Relaxed surfaces of Gd3GaO (Pm-3m)

Miller indices refer to the conventional cell with roughly a = 4.8 Å. A slab's termination, or an adsorbate's site, needn't be the most stable one. Unless it was free, the lattice is the bulk crystal's, which may come from another functional.

A (100) slab with Ga2Gd2 beyond the crystal's formula (Ga6Gd14O4), relaxed in r2SCAN:
24
Lattice="6.6741 0 0 0 6.7743 0 0 0 24.8877" pbc="T T F"
Gd 0 3.304 7.624
Gd 3.337 6.691 7.624
Ga 3.337 3.211 8.064
Ga 0 6.598 8.064
O 0 3.244 10.009
O 3.337 6.631 10.009
Gd 1.664 1.545 10.05
Gd 5.01 1.545 10.05
Gd 1.673 4.932 10.05
Gd 5.001 4.932 10.05
Gd 0 3.188 12.444
Ga 3.337 3.188 12.444
Ga 0 6.575 12.444
Gd 3.337 6.575 12.444
Gd 1.673 1.445 14.837
Gd 5.001 1.445 14.837
Gd 1.664 4.832 14.837
Gd 5.01 4.832 14.837
O 0 3.133 14.878
O 3.337 6.52 14.878
Ga 3.337 3.166 16.824
Ga 0 6.553 16.824
Gd 0 3.072 17.264
Gd 3.337 6.46 17.264

A (100) slab with Ga4Gd8 beyond the crystal's formula (Ga12Gd32O8), relaxed in r2SCAN:
52
Lattice="6.6741 0 0 0 13.5486 0 0 0 29.6415" pbc="T T F"
Gd 1.668 11.689 8.416
Gd 5.006 11.689 8.416
Gd 3.337 0.556 9.874
Gd 0 9.185 9.86
Gd 0 3.258 10.091
Gd 3.337 6.459 10.07
Ga 3.337 9.653 10.139
Ga 0 0.112 10.175
Ga 3.337 3.379 10.562
Ga 0 6.328 10.559
Gd 1.651 11.623 11.964
Gd 5.023 11.623 11.964
O 0 9.906 12.211
O 3.337 13.345 12.25
O 3.337 6.54 12.491
Gd 1.65 1.486 12.605
Gd 5.024 1.486 12.605
O 0 3.172 12.551
Gd 1.673 4.854 12.591
Gd 5.001 4.854 12.591
Gd 1.686 8.226 12.566
Gd 4.988 8.226 12.566
Gd 3.337 13.004 14.637
Gd 0 9.98 14.693
Ga 0 13.215 14.701
Ga 3.337 9.838 14.765
Ga 3.337 3.126 14.945
Ga 0 6.502 14.881
Gd 0 3.337 15.008
Gd 3.337 6.361 14.952
Gd 1.687 1.306 17.041
Gd 4.987 1.306 17.041
Gd 1.651 8.114 17.08
Gd 5.023 8.114 17.08
Gd 1.664 11.487 17.054
Gd 5.01 11.487 17.054
O 3.337 13.169 17.094
O 0 9.801 17.154
O 0 2.995 17.395
O 3.337 6.434 17.434
Gd 1.686 4.718 17.681
Gd 4.988 4.718 17.681
Ga 3.337 10.013 19.086
Ga 0 12.961 19.084
Ga 3.337 2.681 19.47
Ga 0 6.687 19.506
Gd 0 9.882 19.575
Gd 3.337 13.083 19.555
Gd 0 2.237 19.772
Gd 3.337 7.156 19.785
Gd 1.669 4.652 21.229
Gd 5.005 4.652 21.229

A (100) slab with Gd4 beyond the crystal's formula (Ga4Gd16O4, net moment 0.2 μB), relaxed in r2SCAN:
24
Lattice="6.6741 0 0 0 6.7743 0 0 0 24.8877" pbc="T T F"
Gd 4.477 2.097 7.293
Gd 5.436 5.6 7.497
O 3.355 0.055 7.659
Gd 1.23 1.252 7.667
Gd 2.086 4.745 7.869
Gd 6.441 3.16 9.958
Gd 3.476 6.765 10.04
Ga 3.268 3.117 10.188
Ga 0.137 6.463 10.158
O 0.011 3.153 12.437
Gd 1.674 4.834 12.431
Gd 5.015 4.84 12.393
O 3.337 6.523 12.45
Gd 1.663 1.447 12.471
Gd 5.001 1.457 12.474
Ga 3.22 3.215 14.738
Ga 0.105 6.563 14.717
Gd 6.493 2.993 14.857
Gd 3.578 6.396 14.912
Gd 2.088 1.62 17.134
Gd 1.251 4.912 17.072
O 6.652 2.838 17.236
Gd 5.521 0.779 17.532
Gd 4.574 4.053 17.469

A (100) slab with Ga2Gd2 beyond the crystal's formula (Ga10Gd26O8), relaxed in r2SCAN:
44
Lattice="6.6741 0 0 0 13.5486 0 0 0 24.8877" pbc="T T F"
Gd 3.337 12.924 7.602
Gd 3.337 7.035 7.661
Gd 0 10.021 7.723
Ga 0 6.826 8.134
Ga 0 13.07 8.097
Ga 3.337 9.968 8.185
Gd 1.653 1.524 9.761
Gd 5.022 1.524 9.761
Gd 1.645 4.931 9.927
Gd 5.029 4.931 9.927
O 3.337 13.367 9.933
O 0 3.218 10.007
O 3.337 6.591 10.045
O 0 9.987 10.14
Gd 1.661 8.282 10.197
Gd 5.013 8.282 10.197
Gd 1.661 11.677 10.243
Gd 5.013 11.677 10.243
Gd 3.337 0.013 12.343
Ga 3.337 3.266 12.325
Gd 0 3.241 12.39
Ga 0 13.47 12.357
Gd 3.337 6.522 12.501
Gd 0 9.75 12.548
Ga 3.337 9.842 12.534
Ga 0 6.497 12.566
Gd 1.676 11.635 14.649
Gd 4.998 11.635 14.649
Gd 1.676 1.481 14.694
Gd 4.998 1.481 14.694
O 0 3.172 14.846
O 3.337 13.325 14.751
O 3.337 6.546 14.885
Gd 1.692 4.833 14.965
Gd 4.982 4.833 14.965
O 0 9.945 14.959
Gd 1.685 8.239 15.13
Gd 4.99 8.239 15.13
Ga 0 13.344 16.706
Ga 3.337 2.938 16.757
Ga 3.337 10.242 16.795
Gd 0 2.728 17.23
Gd 3.337 13.291 17.169
Gd 0 10.388 17.29

A (100) slab with Gd6O4 beyond the crystal's formula (Ga8Gd30O12, net moment 14.5 μB), relaxed in r2SCAN:
50
Lattice="6.7743 0 0 0 13.3483 0 0 0 24.8877" pbc="T T F"
Gd 2.19 8.686 7.417
Gd 5.286 1.312 7.64
Gd 1.92 2.256 7.574
Gd 5.017 4.826 7.631
Gd 1.213 12.145 7.554
O 3.225 0.097 7.726
O 3.62 6.911 7.742
Gd 5.537 8.118 7.738
O 6.713 10.166 7.694
Gd 4.6 11.373 7.708
O 6.608 3.191 7.753
Gd 2.999 6.518 9.878
Gd 0.016 10.095 10.048
Gd 3.142 0.119 10.074
Ga 3.268 3.313 10.139
Gd 6.664 3.297 10.112
Ga 3.202 10.061 10.097
Ga 6.542 13.338 10.146
Ga 6.485 6.597 10.217
O 3.15 6.668 12.31
Gd 4.796 8.356 12.311
Gd 1.445 5.006 12.444
Gd 4.832 5.006 12.444
Gd 1.429 8.303 12.372
O 6.513 9.992 12.43
Gd 1.445 11.68 12.444
Gd 4.832 11.68 12.444
O 3.152 0.019 12.457
Gd 1.462 1.708 12.515
Gd 4.868 1.655 12.576
O 6.515 3.343 12.577
Ga 3.179 3.414 14.671
Ga 6.397 6.699 14.749
Ga 3.122 10.022 14.742
Gd 3.001 6.714 14.776
Gd 6.522 9.892 14.814
Gd 2.874 13.265 14.839
Ga 6.463 13.298 14.791
Gd 6.666 3.494 15.01
Gd 4.127 1.894 17.149
O 6.045 3.1 17.145
O 3.056 6.82 17.135
Gd 4.379 8.7 17.248
O 6.439 9.914 17.162
Gd 5.065 11.987 17.179
O 2.951 13.194 17.194
Gd 4.647 5.185 17.256
Gd 0.97 7.755 17.314
Gd 1.677 11.215 17.333
Gd 0.7 1.326 17.471

A (100) slab with Gd4O2 beyond the crystal's formula (Ga4Gd16O6), relaxed in r2SCAN:
26
Lattice="6.6741 0 0 0 6.7743 0 0 0 24.8877" pbc="T T F"
Gd 1.67 1.588 7.683
Gd 5.004 1.588 7.683
O 0 3.279 7.65
Gd 1.667 4.975 7.683
Gd 5.007 4.975 7.683
O 3.337 6.666 7.65
Ga 3.337 3.196 10.005
Ga 0 6.583 10.005
Gd 0 3.232 10.08
Gd 3.337 6.619 10.08
Gd 1.669 1.445 12.444
Gd 5.006 1.445 12.444
O 0 3.139 12.444
Gd 1.669 4.832 12.444
Gd 5.006 4.832 12.444
O 3.337 6.526 12.444
Gd 0 3.045 14.808
Gd 3.337 6.432 14.808
Ga 3.337 3.081 14.882
Ga 0 6.468 14.882
Gd 1.667 1.302 17.204
Gd 5.007 1.302 17.204
O 0 2.999 17.238
Gd 1.67 4.689 17.204
Gd 5.004 4.689 17.204
O 3.337 6.386 17.238
